Relaxed crystal structures

CoNbO4 (C2/m), relaxed in BEEF-vdW:
{"group": "C2/m", "cell": {"a": 12.246, "b": 3.835, "c": 6.544, "beta": 107.82}, "sites": [["Co", "4i", 0.2041, 0, 0.3263], ["Nb", "4i", 0.104, 0, 0.7378], ["O", "4i", 0.056, 0, 0.3605], ["O", "4i", 0.1429, 0, 0.0247], ["O", "4i", 0.2617, 0, 0.6364], ["O", "4i", 0.3589, 0, 0.3009]]}

ZrNb2O6 (P42/mnm), relaxed in r2SCAN:
{"group": "P4_2/mnm", "cell": {"a": 4.851, "c": 9.365}, "sites": [["Zr", "2a", 0, 0, 0], ["Nb", "4e", 0, 0, 0.3371], ["O", "4f", 0.3012, 0.3012, 0], ["O", "8j", 0.2998, 0.2998, 0.3278]]}

ZrNb2O6 (P42/mnm), no spin, relaxed in r2SCAN:
{"group": "P4_2/mnm", "cell": {"a": 4.926, "c": 9.049}, "sites": [["Zr", "2a", 0, 0, 0], ["Nb", "4e", 0, 0, 0.3475], ["O", "4f", 0.2894, 0.2894, 0], ["O", "8j", 0.2877, 0.2877, 0.3292]]}
